Relaxed structures: R-3c Al2O3(0001) on Fm-3m Rb2Se(111)

4 cells of Al2O3(0001) on 3 of Rb2Se(111), with [1-210] along [1-21]; the film is strained by +3.1% and +3.1% in the plane and −1.3% along its normal. The learned potential PET-MAD placed the film on the substrate, for up to three pairs of terminations. DFT then relaxed up to 6 Å on each side of the interface, with the rest of the substrate held and the rest of the film rigid, and the same atoms of each slab alone.

The interface (64 Al, 96 O, 24 Rb and 12 Se atoms), relaxed in r2SCAN+rVV10:
196
Lattice="0 9.789 0 -8.4775 -4.8945 0 0 0 48" pbc="T T F"
Rb -2.828 -1.625 7.036
Rb -5.654 3.27 7.036
Rb -0.003 3.27 7.036
Se -5.654 0.01 8.208
Se -0.003 0.01 8.208
Se -2.828 4.905 8.208
Rb -5.651 -3.257 9.415
Rb -2.825 1.638 9.415
Rb 0.001 6.532 9.415
Rb -5.652 0 11.711
Rb 0 0 11.711
Rb -2.826 4.894 11.711
Se -5.652 -3.263 12.864
Se -2.826 1.631 12.864
Se 0 6.526 12.864
Rb -2.826 -1.631 14.018
Rb -5.652 3.263 14.018
Rb 0 3.263 14.018
Rb -5.652 -3.263 16.325
Rb -2.826 1.631 16.325
Rb 0 6.526 16.325
Se -2.826 -1.631 17.479
Se -5.652 3.263 17.479
Se 0 3.263 17.479
Rb -5.652 0 18.633
Rb 0 0 18.633
Rb -2.826 4.894 18.633
Rb -8.463 -1.662 21.022
Rb -5.645 3.252 21.02
Rb -2.8 8.143 21.025
Se -8.46 4.873 21.933
Se -2.808 4.872 21.942
Se -5.628 -0.029 22.796
Rb -2.67 1.724 23.359
Rb -5.601 6.322 23.36
Rb -0.145 6.562 23.358
Al -5.622 -0.036 25.162
O -7.093 -4.086 25.939
O -5.58 -1.677 25.898
O -8.411 -1.581 25.92
O -7.063 0.748 25.9
O -1.378 0.712 25.939
O -4.22 0.819 25.898
O -5.562 3.152 25.92
O -8.391 3.263 25.939
O -2.888 8.107 25.92
O -2.858 3.18 25.966
O -1.311 5.641 25.966
O -4.216 5.751 25.966
Al -1.341 2.403 26.37
Al -5.647 4.826 26.37
Al -1.396 7.343 26.373
Al -2.795 4.858 26.627
Al -7.009 -2.422 26.672
Al -2.861 -0.047 26.671
Al -6.992 2.358 26.672
Al -4.24 -2.428 26.939
Al -8.382 -0.037 26.939
Al -4.24 2.354 26.94
Al -8.447 4.857 26.895
O -5.74 -3.268 28.015
O -8.47 -3.205 27.961
O -2.763 1.476 28.015
O -8.359 1.681 28.015
O -6.939 4.015 27.961
O -1.503 4.016 28.006
O -4.169 4.159 28.005
O -2.712 6.397 28.005
O -1.452 8.867 27.961
O -7.037 -0.998 28.056
O -4.08 -0.783 28.056
O -5.745 1.67 28.056
Al -5.62 -0.037 28.827
Al -1.399 2.4 28.981
Al -5.62 4.877 28.98
Al -1.364 7.295 28.981
Al -7.029 -2.447 29.334
Al -2.829 -0.053 29.334
Al -7.003 2.388 29.334
Al -2.794 4.857 29.295
O -5.62 -1.528 30.194
O -6.912 0.708 30.195
O -4.33 0.709 30.194
O -1.381 0.919 30.194
O -2.673 3.155 30.195
O -0.091 3.156 30.194
O -5.62 3.366 30.194
O -6.912 5.602 30.195
O -4.33 5.604 30.194
O -1.381 5.814 30.194
O -2.673 8.049 30.195
O -0.091 8.051 30.194
Al -8.446 -0.038 31.003
Al -4.208 2.41 31.003
Al -8.446 4.857 31.003
Al -4.208 7.304 31.003
Al -5.62 -0.038 31.516
Al -1.382 2.41 31.516
Al -5.62 4.857 31.516
Al -1.382 7.304 31.516
O -8.447 -3.442 32.325
O -4.208 -0.994 32.325
O -7.155 -0.783 32.325
O -8.447 1.453 32.325
O -5.498 1.664 32.324
O -2.916 1.665 32.325
O -4.208 3.9 32.325
O -7.155 4.112 32.325
O -1.259 4.112 32.324
O -5.498 6.559 32.324
O -2.916 6.559 32.325
O -1.259 9.006 32.324
Al -7.033 -2.486 33.133
Al -2.794 -0.038 33.133
Al -7.033 2.409 33.133
Al -2.794 4.856 33.133
Al -8.446 -0.038 33.647
Al -4.207 2.409 33.647
Al -8.446 4.857 33.647
Al -4.207 7.304 33.647
O -7.032 -3.976 34.455
O -8.325 -1.74 34.456
O -5.742 -1.738 34.455
O -2.794 -1.528 34.455
O -4.086 0.708 34.456
O -1.504 0.709 34.455
O -7.032 0.919 34.455
O -8.325 3.155 34.456
O -5.742 3.156 34.455
O -2.794 3.366 34.455
O -4.086 5.602 34.456
O -1.504 5.604 34.455
Al -5.62 -0.038 35.264
Al -1.382 2.41 35.264
Al -5.62 4.857 35.264
Al -1.382 7.304 35.264
Al -7.033 -2.485 35.776
Al -2.795 -0.037 35.776
Al -7.033 2.41 35.776
Al -2.795 4.857 35.776
O -6.911 -0.783 36.584
O -4.329 -0.783 36.585
O -5.621 1.453 36.585
O -2.672 1.664 36.584
O -0.09 1.665 36.585
O -1.383 3.9 36.585
O -6.911 4.112 36.584
O -4.329 4.112 36.585
O -5.621 6.347 36.585
O -2.672 6.559 36.584
O -0.09 6.559 36.585
O -1.383 8.795 36.585
Al -8.446 -0.038 37.405
Al -4.207 2.409 37.405
Al -8.446 4.857 37.405
Al -4.207 7.304 37.405
Al -5.62 -0.038 37.876
Al -1.381 2.409 37.876
Al -5.62 4.856 37.876
Al -1.381 7.304 37.876
O -5.516 -1.717 38.741
O -8.456 -1.554 38.738
O -7.127 0.711 38.74
O -1.278 0.731 38.741
O -4.218 0.893 38.738
O -5.516 3.178 38.741
O -2.889 3.158 38.74
O -8.456 3.34 38.738
O -7.127 5.606 38.74
O -1.278 5.625 38.741
O -4.218 5.788 38.738
O -2.889 8.053 38.74
Al -7.034 -2.485 39.734
Al -2.796 -0.037 39.734
Al -7.034 2.41 39.734
Al -2.796 4.857 39.734
Al -8.447 -0.037 40.014
Al -4.208 2.41 40.014
Al -8.447 4.857 40.014
Al -4.208 7.304 40.014
O -8.362 -3.301 40.843
O -5.663 -3.225 40.842
O -7.08 -0.928 40.844
O -4.123 -0.854 40.843
O -1.424 -0.778 40.842
O -2.841 1.52 40.844
O -8.362 1.593 40.843
O -5.663 1.669 40.842
O -7.08 3.967 40.844
O -4.123 4.04 40.843
O -1.424 4.116 40.842
O -2.841 6.414 40.844
Al -5.623 -0.038 40.972
Al -1.384 2.409 40.972
Al -5.623 4.857 40.972
Al -1.384 7.304 40.972

The strained slab of R-3c Al2O3(0001) alone (64 Al and 96 O atoms), relaxed in r2SCAN+rVV10:
160
Lattice="0 9.789 0 -8.4775 -4.8945 0 0 0 28.8" pbc="T T F"
O -5.574 -1.75 6.943
O -8.395 -1.598 6.943
Al -5.614 -0.041 6.884
O -1.335 0.698 6.943
O -7.114 0.778 6.943
O -4.155 0.849 6.943
Al -1.376 2.407 6.884
O -5.574 3.145 6.943
O -2.877 3.225 6.943
O -8.394 3.296 6.943
Al -5.615 4.854 6.884
O -1.335 5.592 6.943
O -7.115 5.673 6.943
O -4.155 5.744 6.943
Al -1.376 7.301 6.884
O -2.877 8.12 6.943
Al -7.028 -2.488 7.765
Al -2.789 -0.041 7.765
Al -7.028 2.406 7.765
Al -2.789 4.853 7.765
Al -8.441 -0.041 8.042
Al -4.202 2.407 8.042
Al -8.441 4.854 8.042
Al -4.202 7.301 8.042
O -5.721 -3.257 9.048
O -8.348 -3.235 9.048
O -7.015 -0.971 9.048
O -4.108 -0.789 9.048
O -1.482 -0.81 9.048
O -2.777 1.476 9.048
O -5.721 1.637 9.048
O -8.348 1.659 9.048
O -7.015 3.923 9.048
O -4.109 4.107 9.048
O -1.482 4.085 9.048
O -2.777 6.37 9.048
Al -5.615 -0.041 9.92
Al -1.376 2.407 9.92
Al -5.615 4.854 9.92
Al -1.377 7.301 9.92
Al -7.028 -2.488 10.377
Al -2.789 -0.041 10.377
Al -7.028 2.407 10.377
Al -2.789 4.854 10.377
O -5.614 -1.532 11.205
O -6.907 0.704 11.206
O -4.324 0.706 11.205
O -1.375 0.916 11.205
O -2.668 3.152 11.206
O -0.085 3.153 11.205
O -5.614 3.363 11.205
O -6.907 5.599 11.206
O -4.324 5.6 11.205
O -1.375 5.81 11.205
O -2.668 8.046 11.206
O -0.085 8.047 11.205
Al -8.441 -0.041 12.014
Al -4.202 2.407 12.014
Al -8.441 4.854 12.014
Al -4.202 7.301 12.014
Al -5.615 -0.041 12.527
Al -1.376 2.406 12.527
Al -5.615 4.854 12.527
Al -1.376 7.301 12.527
O -8.442 -3.445 13.335
O -4.203 -0.998 13.335
O -7.149 -0.786 13.335
O -8.442 1.45 13.335
O -5.493 1.661 13.335
O -2.91 1.661 13.335
O -4.203 3.897 13.335
O -7.149 4.109 13.335
O -1.254 4.108 13.335
O -5.493 6.556 13.335
O -2.91 6.556 13.335
O -1.254 9.003 13.335
Al -7.027 -2.489 14.144
Al -2.789 -0.042 14.144
Al -7.027 2.406 14.144
Al -2.789 4.853 14.144
Al -8.441 -0.041 14.657
Al -4.202 2.406 14.657
Al -8.441 4.853 14.657
Al -4.202 7.3 14.657
O -7.027 -3.979 15.465
O -8.319 -1.743 15.466
O -5.737 -1.742 15.466
O -2.788 -1.532 15.465
O -4.081 0.704 15.466
O -1.498 0.706 15.466
O -7.027 0.916 15.465
O -8.319 3.152 15.466
O -5.737 3.153 15.466
O -2.788 3.363 15.465
O -4.081 5.599 15.466
O -1.498 5.6 15.466
Al -5.615 -0.041 16.274
Al -1.376 2.406 16.274
Al -5.615 4.854 16.274
Al -1.376 7.301 16.274
Al -7.028 -2.488 16.787
Al -2.789 -0.041 16.787
Al -7.028 2.406 16.787
Al -2.789 4.854 16.787
O -6.905 -0.786 17.595
O -4.323 -0.786 17.596
O -5.616 1.45 17.596
O -2.667 1.661 17.595
O -0.085 1.661 17.596
O -1.377 3.897 17.596
O -6.905 4.108 17.595
O -4.323 4.109 17.596
O -5.616 6.344 17.596
O -2.667 6.556 17.595
O -0.085 6.556 17.596
O -1.377 8.791 17.596
Al -8.441 -0.041 18.416
Al -4.202 2.406 18.416
Al -8.441 4.853 18.416
Al -4.202 7.3 18.416
Al -5.615 -0.042 18.887
Al -1.376 2.406 18.887
Al -5.615 4.853 18.887
Al -1.376 7.3 18.887
O -8.451 -1.557 19.749
O -4.212 0.89 19.749
O -8.451 3.337 19.749
O -4.212 5.784 19.749
O -5.511 -1.72 19.752
O -7.122 0.708 19.751
O -1.272 0.727 19.752
O -5.511 3.175 19.752
O -2.883 3.155 19.751
O -7.122 5.602 19.751
O -1.272 5.622 19.752
O -2.883 8.05 19.751
Al -7.029 -2.488 20.744
Al -2.79 -0.041 20.744
Al -7.029 2.407 20.744
Al -2.79 4.854 20.744
Al -8.441 -0.041 21.025
Al -4.203 2.407 21.025
Al -8.441 4.854 21.025
Al -4.203 7.301 21.025
O -8.356 -3.305 21.854
O -5.657 -3.229 21.853
O -7.075 -0.931 21.854
O -4.117 -0.858 21.854
O -1.419 -0.782 21.853
O -2.836 1.516 21.854
O -8.356 1.59 21.854
O -5.657 1.666 21.853
O -7.075 3.964 21.854
O -4.117 4.037 21.854
O -1.419 4.113 21.853
O -2.836 6.411 21.854
Al -5.617 -0.041 21.983
Al -1.379 2.406 21.983
Al -5.617 4.853 21.983
Al -1.379 7.301 21.983
